Relaxed structures from a DFT study of Al(CH3)F adsorbed on Al/Ir-terminated IrAl(110)

They can include metastable forms and reference structures, such as a clean host or a free molecule. Learned potentials proposed many of the starting structures, and made any amorphous part.

A slab (Al33CFH3Ir32), relaxed in rev-vdW-DF2 with the first 32 atoms held:
70
Lattice="10.4141 0 0 -3.4714 9.8185 0 0 0 25" pbc="T T F"
Ir 0.868 1.227 6
Al 3.471 1.227 6
Ir 6.075 1.227 6
Al 8.678 1.227 6
Al 0 3.682 6
Ir 2.603 3.682 6
Al 5.207 3.682 6
Ir 7.81 3.682 6
Ir -0.868 6.136 6
Al 1.736 6.136 6
Ir 4.339 6.136 6
Al 6.943 6.136 6
Al -1.736 8.591 6
Ir 0.868 8.591 6
Al 3.471 8.591 6
Ir 6.075 8.591 6
Al 0 0 8.126
Ir 2.603 0 8.126
Al 5.207 0 8.126
Ir 7.81 0 8.126
Ir -0.868 2.455 8.126
Al 1.736 2.455 8.126
Ir 4.339 2.455 8.126
Al 6.943 2.455 8.126
Al -1.736 4.909 8.126
Ir 0.868 4.909 8.126
Al 3.471 4.909 8.126
Ir 6.075 4.909 8.126
Ir -2.603 7.364 8.126
Al 0 7.364 8.126
Ir 2.603 7.364 8.126
Al 5.207 7.364 8.126
Ir 0.864 1.231 10.199
Ir 6.083 1.223 10.197
Ir 2.599 3.684 10.199
Ir 7.815 3.679 10.194
Ir -0.863 6.134 10.194
Ir 4.331 6.147 10.212
Ir 0.875 8.584 10.197
Ir 6.063 8.595 10.212
Al 3.468 1.23 10.272
Al 8.683 1.231 10.266
Al -0.001 3.683 10.279
Al 5.204 3.682 10.257
Al 1.734 6.131 10.266
Al 6.938 6.14 10.28
Al -1.737 8.594 10.257
Al 3.479 8.586 10.315
Ir 7.803 0.001 12.345
Ir 9.534 2.444 12.277
Ir 4.335 2.476 12.268
Ir 0.874 4.924 12.277
Ir 6.072 4.875 12.262
Ir -2.572 7.378 12.262
Ir 2.6 7.371 12.345
Ir -0.89 9.815 12.268
Al 5.164 0.03 12.439
Al 1.734 2.456 12.507
Al 3.476 4.936 12.538
Al 8.675 4.912 12.492
Al 6.919 9.805 12.538
Al 6.934 2.427 12.552
Al 0.023 7.381 12.552
Al 5.306 7.294 12.735
Al 3.551 8.535 14.416
F 5.037 7.484 14.61
H 1.951 9.686 16.059
C 2.837 9.04 16.159
H 2.543 8.147 16.733
H 3.592 9.587 16.745

A slab (Al33CFH3Ir32), relaxed in rev-vdW-DF2 with the first 32 atoms held:
70
Lattice="10.4141 0 0 -3.4714 9.8185 0 0 0 25" pbc="T T F"
Ir 0.868 1.227 6
Al 3.471 1.227 6
Ir 6.075 1.227 6
Al 8.678 1.227 6
Al 0 3.682 6
Ir 2.603 3.682 6
Al 5.207 3.682 6
Ir 7.81 3.682 6
Ir -0.868 6.136 6
Al 1.736 6.136 6
Ir 4.339 6.136 6
Al 6.943 6.136 6
Al -1.736 8.591 6
Ir 0.868 8.591 6
Al 3.471 8.591 6
Ir 6.075 8.591 6
Al 0 0 8.126
Ir 2.603 0 8.126
Al 5.207 0 8.126
Ir 7.81 0 8.126
Ir -0.868 2.455 8.126
Al 1.736 2.455 8.126
Ir 4.339 2.455 8.126
Al 6.943 2.455 8.126
Al -1.736 4.909 8.126
Ir 0.868 4.909 8.126
Al 3.471 4.909 8.126
Ir 6.075 4.909 8.126
Ir -2.603 7.364 8.126
Al 0 7.364 8.126
Ir 2.603 7.364 8.126
Al 5.207 7.364 8.126
Ir 0.847 1.239 10.208
Ir 6.075 1.227 10.198
Ir 2.562 3.714 10.234
Ir 7.829 3.667 10.208
Ir -0.824 6.108 10.233
Ir 4.333 6.138 10.194
Ir 0.872 8.586 10.193
Ir 6.075 8.591 10.198
Al 3.473 1.227 10.273
Al 8.665 1.208 10.267
Al 0.003 3.686 10.315
Al 5.21 3.683 10.262
Al 1.744 6.148 10.304
Al 6.942 6.138 10.273
Al -1.736 8.594 10.262
Al 3.478 8.6 10.261
Ir -0.866 2.457 12.348
Ir 4.362 2.466 12.271
Ir 6.059 4.904 12.271
Ir -2.599 7.387 12.271
Ir 2.637 7.411 12.276
Ir -0.867 9.801 12.271
Ir 4.336 9.812 12.282
Al 1.792 2.397 12.421
Al 8.607 4.941 12.422
Al 0 0.007 12.549
Al 5.201 0.023 12.537
Al 6.95 2.456 12.549
Ir 0.897 4.944 12.537
Al 3.505 4.922 12.471
Al 0.001 7.398 12.465
Al 5.232 7.365 12.537
Al -0.129 3.477 14.357
H 1.752 6.256 14.725
C 1.141 5.345 14.751
H 1.731 4.624 15.342
H 0.244 5.621 15.334
F -0.308 3.173 15.98

A slab (Al33CFH3Ir32), relaxed in rev-vdW-DF2 with the first 32 atoms held:
70
Lattice="10.4141 0 0 -3.4714 9.8185 0 0 0 25" pbc="T T F"
Ir 0.868 1.227 6
Al 3.471 1.227 6
Ir 6.075 1.227 6
Al 8.678 1.227 6
Al 0 3.682 6
Ir 2.603 3.682 6
Al 5.207 3.682 6
Ir 7.81 3.682 6
Ir -0.868 6.136 6
Al 1.736 6.136 6
Ir 4.339 6.136 6
Al 6.943 6.136 6
Al -1.736 8.591 6
Ir 0.868 8.591 6
Al 3.471 8.591 6
Ir 6.075 8.591 6
Al 0 0 8.126
Ir 2.603 0 8.126
Al 5.207 0 8.126
Ir 7.81 0 8.126
Ir -0.868 2.455 8.126
Al 1.736 2.455 8.126
Ir 4.339 2.455 8.126
Al 6.943 2.455 8.126
Al -1.736 4.909 8.126
Ir 0.868 4.909 8.126
Al 3.471 4.909 8.126
Ir 6.075 4.909 8.126
Ir -2.603 7.364 8.126
Al 0 7.364 8.126
Ir 2.603 7.364 8.126
Al 5.207 7.364 8.126
Ir 0.868 1.227 10.198
Ir 6.079 1.222 10.193
Ir 2.583 3.694 10.208
Ir 7.811 3.681 10.198
Ir -0.85 6.121 10.207
Ir 4.297 6.169 10.234
Ir 0.911 8.563 10.233
Ir 6.069 8.593 10.194
Al 3.471 1.23 10.262
Al 8.685 1.236 10.261
Al -0.014 3.662 10.267
Al 5.209 3.682 10.273
Al 1.738 6.14 10.315
Al 6.946 6.137 10.262
Al -1.736 8.593 10.273
Al 3.48 8.602 10.304
Ir 2.609 0.022 12.271
Ir 7.845 0.047 12.276
Ir 4.34 2.437 12.271
Ir 9.543 2.448 12.282
Ir 0.869 4.912 12.348
Ir 6.098 4.92 12.271
Ir 7.795 7.358 12.271
Al 3.529 4.851 12.421
Al -0.071 7.394 12.422
Al 0.025 0.001 12.537
Al 5.209 0.034 12.462
Al 1.736 2.461 12.549
Al 6.937 2.477 12.537
Al -1.728 4.91 12.549
Ir 2.635 7.396 12.537
Al 5.241 7.376 12.473
Al 1.612 5.927 14.357
H 3.453 8.732 14.726
C 2.854 7.812 14.751
H 3.451 7.101 15.348
H 1.95 8.079 15.328
F 1.449 5.612 15.98
